Relaxed structures from a DFT study of the Σ73 (830)[001] symmetric tilt grain boundary in fcc Rh

They can include metastable forms and reference structures, such as a clean host or a free molecule. Learned potentials proposed many of the starting structures, and made any amorphous part.

The cleaved cell (Rh120, net moment 1.9 μB), relaxed in r2SCAN:
120
Lattice="3.8006 0 0 -1.9003 16.2363 0 0 0 40.4216" pbc="T T F"
Rh 1.901 2.975 6.961
Rh 1.901 8.953 7.155
Rh 1.901 14.997 7.37
Rh 0 4.712 7.572
Rh 0 10.712 7.755
Rh 1.901 0.512 7.966
Rh 1.901 6.493 8.153
Rh 1.901 12.519 8.35
Rh 0 2.26 8.554
Rh 0 8.267 8.747
Rh 0 14.29 8.964
Rh 1.901 4.089 9.267
Rh 1.901 10.087 9.449
Rh 1.901 16.106 9.703
Rh 0 5.882 9.937
Rh 0 11.871 10.117
Rh 1.901 1.646 10.385
Rh 1.901 7.625 10.563
Rh 1.901 13.643 10.753
Rh 0 3.409 11.031
Rh 0 9.397 11.217
Rh 0 15.425 11.45
Rh 1.901 5.195 11.695
Rh 1.901 11.186 11.869
Rh 0 0.965 12.145
Rh 0 6.961 12.382
Rh 0 12.955 12.541
Rh 1.901 2.748 12.82
Rh 1.901 8.726 13.01
Rh 1.901 14.734 13.197
Rh 0 4.517 13.479
Rh 0 10.49 13.642
Rh 1.901 0.296 13.907
Rh 1.901 6.296 14.174
Rh 1.901 12.292 14.311
Rh 0 2.099 14.598
Rh 0 8.065 14.836
Rh 0 14.073 14.98
Rh 1.901 3.864 15.287
Rh 1.901 9.836 15.446
Rh 1.901 15.87 15.644
Rh 0 5.619 15.953
Rh 0 11.601 16.05
Rh 1.901 1.435 16.354
Rh 1.901 7.405 16.621
Rh 1.901 13.399 16.725
Rh 0 3.211 17.103
Rh 0 9.185 17.28
Rh 0 15.177 17.387
Rh 1.901 4.978 17.805
Rh 1.901 10.958 17.886
Rh 0 0.76 18.086
Rh 0 6.75 18.358
Rh 0 12.734 18.391
Rh 1.901 2.585 18.917
Rh 1.901 8.525 19.146
Rh 1.901 14.454 19.248
Rh 1.901 0.119 19.625
Rh 0 4.384 19.56
Rh 0 10.415 19.572
Rh 0 1.591 20.677
Rh 0 7.403 20.741
Rh 0 13.34 20.733
Rh 1.901 11.476 21.138
Rh 1.901 5.509 21.219
Rh 0 15.688 21.85
Rh 0 9.728 21.93
Rh 0 3.762 22.032
Rh 1.901 13.942 22.378
Rh 1.901 7.94 22.452
Rh 1.901 1.969 22.613
Rh 0 12.154 22.999
Rh 0 6.181 23.076
Rh 0 0.161 23.427
Rh 1.901 10.358 23.644
Rh 1.901 4.395 23.765
Rh 0 14.578 24.184
Rh 0 8.578 24.304
Rh 0 2.595 24.459
Rh 1.901 12.806 24.803
Rh 1.901 6.817 24.921
Rh 1.901 0.833 25.155
Rh 0 11.023 25.416
Rh 0 5.041 25.547
Rh 1.901 15.277 25.883
Rh 1.901 9.251 26.069
Rh 1.901 3.271 26.224
Rh 0 13.455 26.58
Rh 0 7.46 26.738
Rh 0 1.487 26.958
Rh 1.901 11.682 27.225
Rh 1.901 5.698 27.374
Rh 0 15.944 27.622
Rh 0 9.911 27.857
Rh 0 3.934 28.015
Rh 1.901 14.151 28.305
Rh 1.901 8.147 28.524
Rh 1.901 2.161 28.721
Rh 0 12.366 29
Rh 0 6.365 29.172
Rh 0 0.371 29.401
Rh 1.901 10.592 29.667
Rh 1.901 4.594 29.831
Rh 0 14.84 30.053
Rh 0 8.83 30.283
Rh 0 2.85 30.467
Rh 1.901 13.058 30.741
Rh 1.901 7.046 30.945
Rh 1.901 1.055 31.155
Rh 0 11.238 31.467
Rh 0 5.231 31.647
Rh 1.901 15.456 31.879
Rh 1.901 9.465 32.065
Rh 1.901 3.462 32.249
Rh 0 13.704 32.471
Rh 0 7.669 32.646
Rh 0 1.682 32.84
Rh 1.901 11.934 33.062
Rh 1.901 5.915 33.243
Rh 0 16.182 33.46

The cleaved cell (Rh120, net moment 3.1 μB), relaxed in r2SCAN:
120
Lattice="3.8006 0 0 -1.9003 16.2363 0 0 0 40.4216" pbc="T T F"
Rh 1.901 3.001 6.613
Rh 1.901 8.945 6.812
Rh 0 4.724 7.233
Rh 0 10.696 7.419
Rh 1.901 0.551 7.675
Rh 1.901 6.489 7.822
Rh 1.901 12.478 8.051
Rh 0 2.274 8.23
Rh 0 8.258 8.414
Rh 0 14.317 8.663
Rh 1.901 4.082 8.936
Rh 1.901 10.076 9.124
Rh 1.901 16.081 9.306
Rh 0 5.884 9.604
Rh 0 11.874 9.77
Rh 1.901 1.638 10.038
Rh 1.901 7.638 10.231
Rh 1.901 13.65 10.403
Rh 0 3.422 10.716
Rh 0 9.394 10.89
Rh 0 15.429 11.092
Rh 1.901 5.197 11.359
Rh 1.901 11.187 11.535
Rh 0 0.969 11.802
Rh 0 6.961 12.046
Rh 0 12.969 12.181
Rh 1.901 2.748 12.474
Rh 1.901 8.732 12.682
Rh 1.901 14.742 12.861
Rh 0 4.522 13.149
Rh 0 10.498 13.307
Rh 1.901 0.293 13.557
Rh 1.901 6.299 13.838
Rh 1.901 12.293 13.97
Rh 0 2.09 14.24
Rh 0 8.067 14.498
Rh 0 14.075 14.634
Rh 1.901 3.866 14.955
Rh 1.901 9.841 15.111
Rh 1.901 15.872 15.303
Rh 0 5.621 15.616
Rh 0 11.605 15.713
Rh 1.901 1.437 16.012
Rh 1.901 7.406 16.284
Rh 1.901 13.401 16.383
Rh 0 3.209 16.754
Rh 0 9.185 16.942
Rh 0 15.177 17.045
Rh 1.901 4.977 17.469
Rh 1.901 10.964 17.55
Rh 0 0.761 17.744
Rh 0 6.752 18.021
Rh 0 12.737 18.053
Rh 1.901 2.587 18.576
Rh 1.901 8.526 18.803
Rh 1.901 14.457 18.903
Rh 0 4.386 19.222
Rh 0 10.416 19.234
Rh 1.901 0.122 19.282
Rh 0 1.595 20.34
Rh 0 7.407 20.404
Rh 0 13.346 20.395
Rh 1.901 11.48 20.799
Rh 1.901 5.515 20.88
Rh 0 15.693 21.508
Rh 0 9.734 21.594
Rh 0 3.769 21.694
Rh 1.901 13.951 22.037
Rh 1.901 7.949 22.113
Rh 1.901 1.975 22.272
Rh 0 6.188 22.74
Rh 0 12.16 22.663
Rh 0 0.171 23.085
Rh 1.901 10.364 23.306
Rh 1.901 4.404 23.427
Rh 0 14.586 23.845
Rh 0 8.587 23.967
Rh 0 2.607 24.114
Rh 1.901 12.814 24.464
Rh 1.901 6.826 24.583
Rh 1.901 0.841 24.815
Rh 0 11.031 25.08
Rh 0 5.051 25.21
Rh 1.901 15.285 25.546
Rh 1.901 9.257 25.736
Rh 1.901 3.278 25.893
Rh 0 13.465 26.24
Rh 0 7.47 26.398
Rh 0 1.505 26.603
Rh 1.901 11.692 26.888
Rh 1.901 5.707 27.039
Rh 0 15.961 27.273
Rh 0 9.917 27.52
Rh 0 3.939 27.685
Rh 1.901 14.158 27.973
Rh 1.901 8.153 28.195
Rh 1.901 2.175 28.378
Rh 0 12.366 28.651
Rh 0 6.376 28.833
Rh 0 0.384 29.057
Rh 1.901 10.599 29.33
Rh 1.901 4.603 29.49
Rh 0 14.84 29.707
Rh 0 8.843 29.957
Rh 0 2.847 30.164
Rh 1.901 13.063 30.4
Rh 1.901 7.045 30.605
Rh 1.901 1.077 30.815
Rh 0 11.249 31.134
Rh 0 5.239 31.311
Rh 1.901 15.509 31.474
Rh 1.901 9.468 31.735
Rh 1.901 3.485 31.92
Rh 0 13.681 32.204
Rh 0 7.675 32.314
Rh 0 1.678 32.526
Rh 1.901 11.955 32.756
Rh 1.901 5.933 32.919
Rh 0 16.145 33.176
Rh 1.901 14.426 33.809
